Relaxed structures from a DFT study of Mo substituting for Al at the Σ5 (310)[001] symmetric tilt grain boundary in CsCl-type NiAl

They can include metastable forms and reference structures, such as a clean host or a free molecule. Learned potentials proposed many of the starting structures, and made any amorphous part.

A periodic cell (Al83MoNi84), relaxed in r2SCAN with the first 24 atoms held:
168
Lattice="8.5913 0 0 0 9.056 0 0 0 26.1439" pbc="T T T"
Ni 0 1.01 0
Ni 2.864 1.01 0
Ni 5.728 1.01 0
Al 1.432 5.395 0
Al 4.296 5.395 0
Al 7.159 5.395 0
Ni 0 7.196 1.179
Ni 2.864 7.196 1.179
Ni 5.728 7.196 1.179
Al 1.432 2.71 1.275
Al 4.296 2.71 1.275
Al 7.159 2.71 1.275
Al 1.432 0.002 1.853
Al 4.296 0.002 1.853
Al 7.159 0.002 1.853
Al 1.432 0.002 24.291
Al 4.296 0.002 24.291
Al 7.159 0.002 24.291
Al 1.432 2.71 24.869
Al 4.296 2.71 24.869
Al 7.159 2.71 24.869
Ni 0 7.196 24.965
Ni 2.864 7.196 24.965
Ni 5.728 7.196 24.965
Ni 0 4.571 2.006
Ni 2.864 4.571 2.007
Ni 5.727 4.57 2.01
Al 1.432 6.34 2.911
Al 4.296 6.34 2.912
Al 7.16 6.34 2.912
Ni -0.001 1.768 2.97
Ni 2.863 1.768 2.969
Ni 5.728 1.767 2.966
Ni 0.002 8.174 3.736
Ni 2.864 8.174 3.736
Ni 5.728 8.172 3.733
Al 4.296 3.62 3.849
Al 7.16 3.62 3.849
Al 1.432 3.62 3.85
Al 1.433 0.891 4.737
Al 4.298 0.888 4.736
Al 7.158 0.888 4.736
Ni 0.003 5.44 4.719
Ni 2.863 5.44 4.719
Ni 5.729 5.441 4.724
Al 1.433 7.265 5.585
Al 4.296 7.264 5.587
Al 7.161 7.264 5.587
Ni 0 2.695 5.677
Ni 2.867 2.695 5.676
Ni 5.729 2.692 5.671
Al 1.433 4.523 6.532
Al 4.296 4.527 6.528
Al 7.161 4.527 6.528
Ni 5.729 9.047 6.535
Ni 0.002 9.053 6.53
Ni 2.864 9.052 6.53
Ni 0.005 6.356 7.386
Ni 2.861 6.355 7.386
Ni 5.729 6.357 7.393
Al 1.433 1.788 7.482
Al 4.297 1.78 7.476
Al 7.161 1.78 7.476
Ni 2.874 3.611 8.34
Ni 5.728 3.609 8.326
Ni 8.583 3.611 8.34
Al 1.434 8.161 8.329
Al 4.291 8.157 8.334
Al 7.168 8.157 8.334
Al 1.434 5.43 9.218
Al 4.302 5.442 9.205
Al 7.157 5.442 9.205
Ni 0.006 0.874 9.332
Ni 2.861 0.874 9.331
Ni 5.729 0.869 9.33
Al 4.306 2.698 10.142
Al 7.152 2.697 10.143
Ni 0.018 7.293 10.118
Ni 2.851 7.293 10.118
Ni 5.729 7.291 10.109
Al 1.433 2.723 10.155
Ni 2.915 4.464 11.03
Ni 5.731 4.487 11.049
Ni 8.544 4.464 11.03
Al 1.434 9.049 11.233
Al 4.295 9.054 11.215
Al 7.164 9.054 11.214
Al 1.435 6.285 11.821
Al 4.292 6.338 11.792
Al 7.168 6.338 11.792
Ni 0.018 1.879 11.888
Ni 2.85 1.881 11.886
Ni 5.729 1.86 11.892
Al 4.287 3.653 13.074
Al 7.175 3.653 13.073
Mo 1.435 3.811 13.072
Ni 5.731 8.034 13.073
Ni 2.886 8.057 13.074
Ni 8.574 8.058 13.072
Ni 0.019 1.881 14.262
Ni 2.851 1.88 14.261
Ni 5.732 1.861 14.255
Al 1.436 6.284 14.324
Al 4.293 6.338 14.354
Al 7.17 6.338 14.354
Al 1.435 9.049 14.913
Al 4.296 9.054 14.931
Al 7.166 9.054 14.931
Ni 2.916 4.463 15.117
Ni 5.731 4.487 15.097
Ni 8.547 4.464 15.117
Al 1.436 2.723 15.992
Al 4.308 2.698 16.004
Al 7.154 2.698 16.005
Ni 0.02 7.292 16.03
Ni 2.852 7.292 16.029
Ni 5.731 7.291 16.038
Ni 0.007 0.874 16.815
Ni 2.863 0.874 16.815
Ni 5.731 0.869 16.817
Al 1.435 5.429 16.928
Al 4.303 5.442 16.941
Al 7.159 5.442 16.941
Ni 2.876 3.611 17.805
Ni 5.73 3.61 17.82
Ni 8.585 3.612 17.806
Al 1.435 8.161 17.817
Al 4.292 8.157 17.811
Al 7.169 8.157 17.811
Al 1.434 1.789 18.664
Al 4.298 1.78 18.67
Al 7.162 1.78 18.67
Ni 0.006 6.355 18.76
Ni 2.863 6.355 18.76
Ni 5.73 6.356 18.753
Al 1.434 4.522 19.612
Al 4.297 4.527 19.618
Al 7.163 4.527 19.618
Ni 5.73 9.047 19.61
Ni 0.003 9.053 19.614
Ni 2.865 9.053 19.614
Ni 0.001 2.695 20.468
Ni 2.867 2.695 20.468
Ni 5.729 2.694 20.474
Al 1.433 7.264 20.56
Al 4.296 7.265 20.558
Al 7.162 7.265 20.558
Al 1.433 0.891 21.407
Al 4.298 0.888 21.409
Al 7.159 0.889 21.409
Ni 0.004 5.44 21.426
Ni 2.862 5.44 21.426
Ni 5.729 5.441 21.421
Al 1.433 3.62 22.294
Al 4.296 3.621 22.295
Al 7.161 3.62 22.295
Ni 0.001 8.174 22.407
Ni 2.864 8.174 22.408
Ni 5.729 8.173 22.41
Ni 0.001 1.768 23.174
Ni 2.864 1.768 23.174
Ni 5.728 1.768 23.177
Al 1.432 6.34 23.233
Al 4.296 6.341 23.232
Al 7.16 6.341 23.232
Ni 0 4.571 24.138
Ni 2.864 4.571 24.138
Ni 5.728 4.571 24.135

A periodic cell (Al83MoNi84), relaxed in r2SCAN with the first 24 atoms held:
168
Lattice="8.5913 0 0 0 9.056 0 0 0 26.1439" pbc="T T T"
Ni 0 1.01 0
Ni 2.864 1.01 0
Ni 5.728 1.01 0
Al 1.432 5.395 0
Al 4.296 5.395 0
Al 7.159 5.395 0
Ni 0 7.196 1.179
Ni 2.864 7.196 1.179
Ni 5.728 7.196 1.179
Al 1.432 2.71 1.275
Al 4.296 2.71 1.275
Al 7.159 2.71 1.275
Al 1.432 0.002 1.853
Al 4.296 0.002 1.853
Al 7.159 0.002 1.853
Al 1.432 0.002 24.291
Al 4.296 0.002 24.291
Al 7.159 0.002 24.291
Al 1.432 2.71 24.869
Al 4.296 2.71 24.869
Al 7.159 2.71 24.869
Ni 0 7.196 24.965
Ni 2.864 7.196 24.965
Ni 5.728 7.196 24.965
Ni 0 4.573 2.009
Ni 2.863 4.572 2.008
Ni 5.728 4.57 2.007
Al 1.433 6.344 2.911
Al 4.297 6.343 2.911
Al 7.158 6.343 2.911
Ni 2.866 1.771 2.966
Ni 5.727 1.771 2.971
Ni 8.589 1.771 2.967
Ni 0 8.179 3.739
Ni 2.866 8.179 3.739
Ni 5.729 8.178 3.733
Al 1.433 3.625 3.851
Al 4.296 3.624 3.851
Al 7.161 3.624 3.851
Al 1.433 0.9 4.734
Al 4.298 0.898 4.739
Al 7.159 0.898 4.739
Ni 5.729 5.443 4.72
Ni 0 5.451 4.723
Ni 2.866 5.451 4.723
Al 1.433 7.272 5.585
Al 4.302 7.274 5.585
Al 7.156 7.274 5.586
Ni 0.001 2.701 5.679
Ni 2.866 2.701 5.678
Ni 5.729 2.704 5.686
Ni 5.729 0.008 6.535
Al 1.434 4.538 6.527
Al 4.295 4.54 6.527
Al 7.163 4.54 6.527
Ni 0.005 9.053 6.521
Ni 2.862 9.053 6.52
Ni 0.002 6.374 7.387
Ni 2.865 6.374 7.387
Ni 5.729 6.367 7.393
Al 1.434 1.793 7.487
Al 4.293 1.791 7.486
Al 7.166 1.791 7.486
Ni 0 3.639 8.331
Ni 2.868 3.638 8.331
Ni 5.729 3.645 8.329
Al 1.435 8.185 8.343
Al 4.3 8.176 8.336
Al 7.16 8.176 8.336
Al 1.435 5.448 9.212
Al 4.296 5.458 9.219
Al 7.164 5.459 9.219
Ni 5.729 0.889 9.342
Ni 0.007 0.873 9.372
Ni 2.861 0.874 9.372
Al 1.435 2.744 10.138
Al 4.304 2.735 10.129
Al 7.157 2.735 10.128
Ni 0.012 7.31 10.107
Ni 2.86 7.311 10.107
Ni 5.731 7.306 10.126
Ni 2.88 4.505 11.058
Ni 5.731 4.5 11.057
Ni 8.582 4.505 11.057
Al 4.304 0.014 11.264
Al 7.157 0.014 11.264
Mo 1.435 0.055 11.323
Al 1.435 6.339 11.797
Al 4.299 6.357 11.808
Al 7.165 6.357 11.808
Ni 2.885 1.925 11.884
Ni 5.731 1.908 11.879
Ni 8.575 1.925 11.883
Al 1.436 3.665 13.073
Al 4.308 3.674 13.091
Al 7.155 3.674 13.091
Ni 0.026 8 13.138
Ni 2.845 7.997 13.138
Ni 5.732 8.028 13.094
Ni 0.008 1.82 14.238
Ni 2.864 1.82 14.239
Ni 5.732 1.814 14.239
Al 1.436 6.305 14.376
Al 4.31 6.307 14.362
Al 7.153 6.308 14.362
Al 1.436 9.028 14.955
Al 4.306 9.019 14.954
Al 7.157 9.019 14.954
Ni 0.009 4.449 15.093
Ni 2.862 4.449 15.094
Ni 5.731 4.45 15.097
Al 1.435 2.677 15.989
Al 4.299 2.677 15.982
Al 7.163 2.677 15.982
Ni 5.731 7.248 16.068
Ni 2.874 7.255 16.051
Ni 8.588 7.255 16.052
Ni 2.871 0.857 16.816
Ni 5.731 0.854 16.828
Ni 8.59 0.857 16.816
Al 1.435 5.405 16.94
Al 4.297 5.404 16.937
Al 7.164 5.404 16.937
Ni 0.003 3.584 17.8
Ni 2.867 3.584 17.8
Ni 5.73 3.585 17.798
Al 1.435 8.141 17.816
Al 4.299 8.14 17.825
Al 7.162 8.14 17.825
Al 1.434 1.766 18.668
Al 4.297 1.766 18.67
Al 7.163 1.766 18.67
Ni 0.004 6.338 18.756
Ni 2.865 6.338 18.756
Ni 5.729 6.335 18.766
Al 1.434 4.507 19.611
Al 4.296 4.507 19.611
Al 7.163 4.507 19.611
Ni 0.005 9.037 19.618
Ni 2.863 9.037 19.619
Ni 5.729 9.038 19.624
Ni 0.003 2.682 20.47
Ni 2.865 2.681 20.471
Ni 5.729 2.682 20.467
Al 1.433 7.251 20.56
Al 4.295 7.251 20.56
Al 7.163 7.251 20.56
Al 1.433 0.88 21.412
Al 4.295 0.881 21.411
Al 7.162 0.881 21.411
Ni 0.002 5.428 21.421
Ni 2.864 5.428 21.421
Ni 5.729 5.427 21.418
Al 1.433 3.613 22.294
Al 4.296 3.613 22.294
Al 7.16 3.613 22.293
Ni 0.001 8.166 22.411
Ni 2.864 8.166 22.411
Ni 5.729 8.168 22.407
Ni 0 1.764 23.178
Ni 2.864 1.764 23.178
Ni 5.728 1.765 23.176
Al 1.432 6.334 23.233
Al 4.296 6.335 23.231
Al 7.16 6.335 23.231
Ni 0 4.568 24.138
Ni 2.865 4.568 24.138
Ni 5.727 4.568 24.133

A periodic cell (Al83MoNi84), relaxed in r2SCAN with the first 24 atoms held:
168
Lattice="8.5913 0 0 0 9.056 0 0 0 26.1439" pbc="T T T"
Ni 0 1.01 0
Ni 2.864 1.01 0
Ni 5.728 1.01 0
Al 1.432 5.395 0
Al 4.296 5.395 0
Al 7.159 5.395 0
Ni 0 7.196 1.179
Ni 2.864 7.196 1.179
Ni 5.728 7.196 1.179
Al 1.432 2.71 1.275
Al 4.296 2.71 1.275
Al 7.159 2.71 1.275
Al 1.432 0.002 1.853
Al 4.296 0.002 1.853
Al 7.159 0.002 1.853
Al 1.432 0.002 24.291
Al 4.296 0.002 24.291
Al 7.159 0.002 24.291
Al 1.432 2.71 24.869
Al 4.296 2.71 24.869
Al 7.159 2.71 24.869
Ni 0 7.196 24.965
Ni 2.864 7.196 24.965
Ni 5.728 7.196 24.965
Ni 0 4.568 2.006
Ni 2.864 4.568 2.007
Ni 5.728 4.569 2.005
Al 1.432 6.335 2.91
Al 4.296 6.333 2.911
Al 7.16 6.333 2.912
Ni -0.001 1.765 2.969
Ni 2.864 1.764 2.968
Ni 5.728 1.76 2.963
Ni 2.867 8.163 3.733
Ni 5.729 8.162 3.736
Ni 8.59 8.163 3.733
Al 1.433 3.613 3.846
Al 4.299 3.612 3.846
Al 7.158 3.612 3.846
Al 1.433 0.875 4.729
Al 4.299 0.876 4.73
Al 7.158 0.876 4.73
Ni 0.003 5.426 4.721
Ni 2.864 5.425 4.721
Ni 5.729 5.427 4.724
Al 1.434 7.246 5.581
Al 4.296 7.246 5.587
Al 7.162 7.246 5.586
Ni 0.001 2.679 5.661
Ni 2.867 2.679 5.661
Ni 5.729 2.678 5.669
Al 1.434 4.5 6.534
Al 4.294 4.505 6.528
Al 7.165 4.505 6.528
Ni -0.001 9.033 6.516
Ni 2.868 9.034 6.516
Ni 5.729 9.031 6.531
Ni 0.01 6.326 7.388
Ni 2.857 6.325 7.389
Ni 5.729 6.332 7.388
Al 1.434 1.768 7.465
Al 4.295 1.76 7.466
Al 7.164 1.76 7.466
Ni -0.001 3.578 8.336
Ni 2.869 3.579 8.336
Ni 5.73 3.584 8.326
Al 1.435 8.144 8.3
Al 4.292 8.131 8.325
Al 7.168 8.131 8.325
Al 1.435 5.386 9.237
Al 4.295 5.406 9.209
Al 7.166 5.406 9.209
Ni 5.73 0.848 9.315
Ni 0.01 0.856 9.314
Ni 2.858 0.856 9.315
Al 4.306 2.67 10.139
Al 7.155 2.671 10.139
Ni 5.731 7.244 10.09
Ni 0.055 7.257 10.092
Ni 2.817 7.257 10.092
Al 1.435 2.675 10.164
Ni 5.73 4.461 11.046
Ni 2.906 4.432 11.081
Ni 8.557 4.431 11.082
Al 1.435 9.005 11.223
Al 4.303 9.018 11.174
Al 7.158 9.018 11.174
Al 4.285 6.341 11.783
Al 7.177 6.341 11.782
Ni 2.886 1.8 11.889
Ni 5.731 1.823 11.892
Ni 8.574 1.801 11.889
Mo 1.435 6.217 11.956
Al 1.435 3.595 13.056
Al 4.304 3.645 13.058
Al 7.159 3.645 13.058
Ni 2.9 8.112 13.079
Ni 5.731 8.053 13.064
Ni 8.562 8.113 13.082
Ni 2.881 1.866 14.25
Ni 5.731 1.877 14.26
Ni 8.582 1.865 14.25
Al 4.272 6.392 14.337
Al 7.19 6.392 14.337
Al 1.436 6.422 14.427
Al 1.436 0.031 14.952
Al 4.303 0.017 14.95
Al 7.159 0.017 14.951
Ni 2.877 4.498 15.026
Ni 5.731 4.527 15.043
Ni 8.584 4.498 15.027
Al 1.435 2.743 15.977
Al 4.298 2.747 15.984
Al 7.164 2.747 15.984
Ni 5.731 7.298 16.037
Ni 2.878 7.313 16.099
Ni 8.584 7.314 16.098
Ni 2.87 0.915 16.825
Ni 5.731 0.909 16.811
Ni 8.59 0.915 16.825
Al 1.435 5.437 16.928
Al 4.294 5.445 16.913
Al 7.166 5.445 16.913
Ni 0.002 3.624 17.807
Ni 2.867 3.623 17.807
Ni 5.73 3.636 17.793
Al 1.435 8.19 17.834
Al 4.309 8.189 17.827
Al 7.151 8.189 17.826
Al 1.434 1.808 18.671
Al 4.302 1.809 18.672
Al 7.157 1.808 18.672
Ni 2.871 6.37 18.746
Ni 5.73 6.366 18.744
Ni 8.588 6.37 18.746
Ni 2.869 0.019 19.619
Ni 5.729 0.015 19.623
Ni 8.59 0.019 19.618
Al 1.433 4.54 19.609
Al 4.298 4.539 19.609
Al 7.161 4.539 19.609
Ni 0.001 2.709 20.478
Ni 2.866 2.708 20.479
Ni 5.729 2.715 20.475
Al 1.433 7.278 20.554
Al 4.298 7.277 20.555
Al 7.16 7.277 20.555
Al 1.432 0.899 21.411
Al 4.298 0.902 21.413
Al 7.159 0.902 21.413
Ni 5.729 5.449 21.419
Ni 0 5.451 21.413
Ni 2.865 5.451 21.413
Al 1.432 3.633 22.296
Al 4.297 3.631 22.297
Al 7.16 3.631 22.297
Ni 0.001 8.181 22.409
Ni 2.864 8.181 22.409
Ni 5.728 8.178 22.407
Ni 0.001 1.776 23.175
Ni 2.864 1.777 23.175
Ni 5.728 1.774 23.18
Al 1.432 6.346 23.228
Al 4.296 6.346 23.23
Al 7.16 6.346 23.23
Ni 0.001 4.574 24.138
Ni 2.864 4.574 24.138
Ni 5.728 4.575 24.141

A periodic cell (Al83MoNi84), relaxed in r2SCAN with the first 24 atoms held:
168
Lattice="8.5913 0 0 0 9.056 0 0 0 26.1439" pbc="T T T"
Ni 0 1.01 0
Ni 2.864 1.01 0
Ni 5.728 1.01 0
Al 1.432 5.395 0
Al 4.296 5.395 0
Al 7.159 5.395 0
Ni 0 7.196 1.179
Ni 2.864 7.196 1.179
Ni 5.728 7.196 1.179
Al 1.432 2.71 1.275
Al 4.296 2.71 1.275
Al 7.159 2.71 1.275
Al 1.432 0.002 1.853
Al 4.296 0.002 1.853
Al 7.159 0.002 1.853
Al 1.432 0.002 24.291
Al 4.296 0.002 24.291
Al 7.159 0.002 24.291
Al 1.432 2.71 24.869
Al 4.296 2.71 24.869
Al 7.159 2.71 24.869
Ni 0 7.196 24.965
Ni 2.864 7.196 24.965
Ni 5.728 7.196 24.965
Ni 2.866 4.57 2.005
Ni 5.728 4.569 2.01
Ni 8.59 4.569 2.005
Al 1.432 6.337 2.91
Al 4.296 6.338 2.911
Al 7.16 6.338 2.911
Ni 2.865 1.769 2.965
Ni 5.727 1.766 2.965
Ni 8.59 1.769 2.965
Ni 0 8.173 3.736
Ni 2.866 8.173 3.736
Ni 5.729 8.168 3.735
Al 1.433 3.62 3.846
Al 4.296 3.618 3.849
Al 7.161 3.618 3.849
Al 1.433 0.889 4.726
Al 4.299 0.888 4.73
Al 7.158 0.888 4.731
Ni 0.001 5.435 4.721
Ni 2.866 5.435 4.721
Ni 5.729 5.436 4.728
Al 1.433 7.257 5.579
Al 4.297 7.259 5.582
Al 7.161 7.259 5.583
Ni 0.004 2.684 5.667
Ni 2.862 2.683 5.666
Ni 5.729 2.695 5.673
Al 1.434 4.52 6.53
Al 4.292 4.52 6.531
Al 7.167 4.52 6.532
Ni 0.007 9.045 6.506
Ni 2.86 9.045 6.505
Ni 5.729 9.046 6.524
Ni 0.004 6.358 7.386
Ni 2.863 6.358 7.385
Ni 5.729 6.354 7.388
Al 1.435 1.778 7.491
Al 4.295 1.781 7.474
Al 7.164 1.781 7.474
Ni 5.729 3.619 8.331
Al 1.435 8.161 8.326
Al 4.293 8.159 8.317
Al 7.167 8.159 8.318
Ni 0.015 3.605 8.352
Ni 2.853 3.607 8.353
Al 1.435 5.434 9.225
Al 4.295 5.43 9.213
Al 7.165 5.43 9.213
Ni 5.73 0.867 9.318
Ni 2.873 0.873 9.356
Ni 8.587 0.873 9.355
Al 4.322 2.713 10.147
Al 7.138 2.713 10.147
Ni 0.001 7.286 10.097
Ni 2.87 7.288 10.098
Ni 5.73 7.271 10.086
Mo 1.435 2.695 10.257
Ni 2.897 4.489 11.088
Ni 5.731 4.492 11.063
Ni 8.564 4.488 11.09
Al 1.434 9.041 11.242
Al 4.317 9.028 11.206
Al 7.144 9.028 11.204
Al 1.435 6.357 11.798
Al 4.307 6.356 11.803
Al 7.155 6.356 11.803
Ni 2.95 1.832 11.929
Ni 5.73 1.841 11.897
Ni 8.51 1.832 11.929
Al 1.436 3.647 13.097
Al 4.317 3.67 13.09
Al 7.146 3.669 13.09
Ni 2.877 8.037 13.088
Ni 5.732 8.035 13.086
Ni 8.585 8.039 13.086
Ni 5.731 1.845 14.25
Ni 2.881 1.855 14.275
Ni 8.582 1.855 14.275
Al 1.435 6.335 14.351
Al 4.302 6.337 14.357
Al 7.162 6.337 14.357
Al 1.435 9.044 14.939
Al 4.301 9.04 14.947
Al 7.162 9.04 14.947
Ni 0 4.472 15.088
Ni 2.871 4.473 15.089
Ni 5.732 4.48 15.099
Al 1.435 2.705 16
Al 4.305 2.707 16.003
Al 7.157 2.706 16.004
Ni 0.004 7.275 16.047
Ni 2.867 7.274 16.046
Ni 5.731 7.274 16.058
Ni 0.002 0.873 16.821
Ni 2.868 0.873 16.82
Ni 5.731 0.874 16.818
Al 1.435 5.427 16.932
Al 4.296 5.428 16.936
Al 7.165 5.429 16.936
Ni 0.003 3.608 17.807
Ni 2.866 3.608 17.807
Ni 5.731 3.613 17.81
Al 1.435 8.157 17.817
Al 4.297 8.156 17.819
Al 7.163 8.156 17.819
Al 1.434 1.782 18.67
Al 4.3 1.782 18.671
Al 7.16 1.782 18.671
Ni 0.004 6.353 18.76
Ni 2.864 6.353 18.76
Ni 5.73 6.351 18.761
Al 1.434 4.523 19.615
Al 4.296 4.524 19.616
Al 7.163 4.524 19.616
Ni 5.729 9.049 19.616
Ni 0.002 9.051 19.616
Ni 2.866 9.05 19.616
Ni 0.002 2.694 20.47
Ni 2.866 2.694 20.47
Ni 5.729 2.695 20.472
Al 1.433 7.264 20.56
Al 4.296 7.263 20.56
Al 7.161 7.263 20.56
Al 1.433 0.89 21.41
Al 4.297 0.889 21.41
Al 7.16 0.889 21.41
Ni 0.002 5.439 21.422
Ni 2.864 5.439 21.423
Ni 5.729 5.439 21.423
Al 1.433 3.62 22.295
Al 4.296 3.62 22.296
Al 7.161 3.62 22.296
Ni 0.001 8.173 22.41
Ni 2.864 8.173 22.41
Ni 5.728 8.172 22.41
Ni 0 1.768 23.176
Ni 2.864 1.768 23.176
Ni 5.728 1.768 23.177
Al 1.432 6.339 23.233
Al 4.295 6.34 23.232
Al 7.161 6.34 23.232
Ni 0 4.571 24.14
Ni 2.863 4.571 24.139
Ni 5.728 4.572 24.135

A slab (Al83MoNi84, net moment 1.6 μB), relaxed in r2SCAN with the first 24 atoms held:
168
Lattice="8.5913 0 0 0 9.056 0 0 0 38.56" pbc="T T F"
Al 1.433 8.987 15.665
Al 4.297 8.987 15.665
Al 7.16 8.987 15.665
Al 1.433 2.622 16.239
Al 4.297 2.622 16.239
Al 7.16 2.622 16.239
Ni 0.001 7.125 16.329
Ni 2.865 7.125 16.329
Ni 5.728 7.125 16.329
Ni 0.001 0.925 17.533
Ni 2.865 0.925 17.533
Ni 5.728 0.925 17.533
Al 1.433 5.325 17.505
Al 4.297 5.325 17.505
Al 7.16 5.325 17.505
Ni 0.001 7.131 18.692
Ni 2.865 7.131 18.692
Ni 5.728 7.131 18.692
Al 1.433 2.632 18.786
Al 4.297 2.632 18.786
Al 7.16 2.632 18.786
Al 1.433 8.985 19.389
Al 4.297 8.985 19.389
Al 7.16 8.985 19.389
Ni 2.913 4.523 6.535
Ni 8.547 4.523 6.535
Al 1.435 8.886 6.498
Al 4.314 8.877 6.5
Al 7.147 8.877 6.5
Ni 5.727 4.545 6.615
Al 1.435 2.688 7.212
Al 4.324 2.709 7.269
Al 7.135 2.711 7.27
Ni 0.026 7.187 7.363
Ni 2.843 7.186 7.362
Ni 5.731 7.183 7.411
Ni 2.88 0.899 8.142
Ni 8.58 0.9 8.142
Ni 5.73 0.866 8.182
Mo 1.434 5.345 8.167
Al 4.3 5.386 8.299
Al 7.159 5.385 8.297
Ni 0.013 3.51 9.191
Ni 2.856 3.511 9.193
Ni 5.729 3.52 9.225
Al 1.434 8.089 9.164
Al 4.287 8.076 9.172
Al 7.174 8.076 9.172
Al 1.434 1.698 10.031
Al 4.295 1.704 10.038
Al 7.165 1.704 10.038
Ni 0.02 6.266 10.12
Ni 2.847 6.267 10.121
Ni 5.73 6.279 10.132
Al 1.434 4.436 10.974
Al 4.292 4.444 10.979
Al 7.168 4.443 10.979
Ni 0.006 8.965 11.002
Ni 2.861 8.964 11.001
Ni 5.73 8.964 10.99
Ni 0.001 2.607 11.862
Ni 2.867 2.606 11.862
Ni 5.73 2.609 11.855
Al 1.433 7.174 11.927
Al 4.295 7.174 11.924
Al 7.165 7.175 11.923
Al 1.433 0.807 12.785
Al 4.297 0.804 12.78
Al 7.161 0.804 12.78
Ni 0.002 5.349 12.797
Ni 2.865 5.349 12.797
Ni 5.73 5.354 12.792
Al 1.434 3.543 13.668
Al 4.297 3.543 13.669
Al 7.161 3.543 13.669
Ni 0.001 8.093 13.773
Ni 2.867 8.092 13.773
Ni 5.729 8.094 13.764
Ni -0.001 1.694 14.536
Ni 2.867 1.694 14.536
Ni 5.729 1.693 14.532
Al 1.433 6.258 14.604
Al 4.298 6.259 14.602
Al 7.16 6.26 14.602
Ni 0 4.489 15.508
Ni 2.866 4.489 15.508
Ni 5.729 4.487 15.508
Ni 0.001 4.506 19.5
Ni 2.866 4.506 19.5
Ni 5.729 4.506 19.497
Al 1.433 6.269 20.427
Al 4.297 6.27 20.427
Al 7.161 6.27 20.427
Ni 0.001 1.698 20.488
Ni 2.865 1.698 20.488
Ni 5.728 1.699 20.488
Al 1.434 3.562 21.346
Al 4.297 3.562 21.346
Al 7.161 3.562 21.346
Ni 0.002 8.09 21.275
Ni 2.865 8.09 21.275
Ni 5.729 8.09 21.274
Ni 0.001 5.37 22.234
Ni 2.866 5.37 22.234
Ni 5.73 5.37 22.235
Al 1.433 0.814 22.254
Al 4.297 0.813 22.254
Al 7.161 0.813 22.254
Ni 0.002 2.643 23.149
Ni 2.866 2.643 23.149
Ni 5.73 2.644 23.149
Al 1.434 7.179 23.13
Al 4.298 7.18 23.13
Al 7.162 7.18 23.13
Al 1.434 4.463 24.048
Al 4.298 4.462 24.048
Al 7.162 4.463 24.048
Ni 0.003 8.974 24.059
Ni 2.866 8.974 24.059
Ni 5.73 8.973 24.059
Al 1.435 1.742 24.945
Al 4.299 1.742 24.945
Al 7.162 1.742 24.945
Ni 0.003 6.264 24.961
Ni 2.867 6.264 24.961
Ni 5.731 6.264 24.962
Ni 5.731 3.555 25.85
Ni 0.003 3.555 25.851
Ni 2.867 3.555 25.851
Al 1.435 8.071 25.861
Al 4.299 8.071 25.861
Al 7.163 8.071 25.861
Ni 0.003 0.858 26.746
Ni 2.867 0.858 26.746
Ni 5.731 0.858 26.746
Al 1.435 5.346 26.796
Al 4.299 5.346 26.796
Al 7.163 5.346 26.796
Al 1.436 2.676 27.666
Al 4.3 2.676 27.666
Al 7.163 2.676 27.666
Ni 0.004 7.142 27.661
Ni 2.868 7.142 27.661
Ni 5.731 7.142 27.661
Al 1.436 8.981 28.52
Al 4.3 8.981 28.52
Al 7.163 8.981 28.52
Ni 0.004 4.465 28.675
Ni 2.868 4.465 28.675
Ni 5.732 4.465 28.676
Ni 0.004 1.723 29.398
Ni 2.868 1.723 29.398
Ni 5.731 1.723 29.398
Al 1.436 6.287 29.569
Al 4.3 6.287 29.569
Al 7.163 6.287 29.569
Ni 0.004 8.127 30.229
Ni 2.868 8.127 30.229
Ni 5.731 8.127 30.23
Al 1.436 3.505 30.442
Al 4.3 3.505 30.442
Al 7.163 3.505 30.442
Al 1.436 0.705 31.291
Al 4.3 0.705 31.291
Al 7.164 0.705 31.291
Ni 0.004 2.456 32.029
Ni 2.868 2.456 32.029
Ni 5.732 2.456 32.028
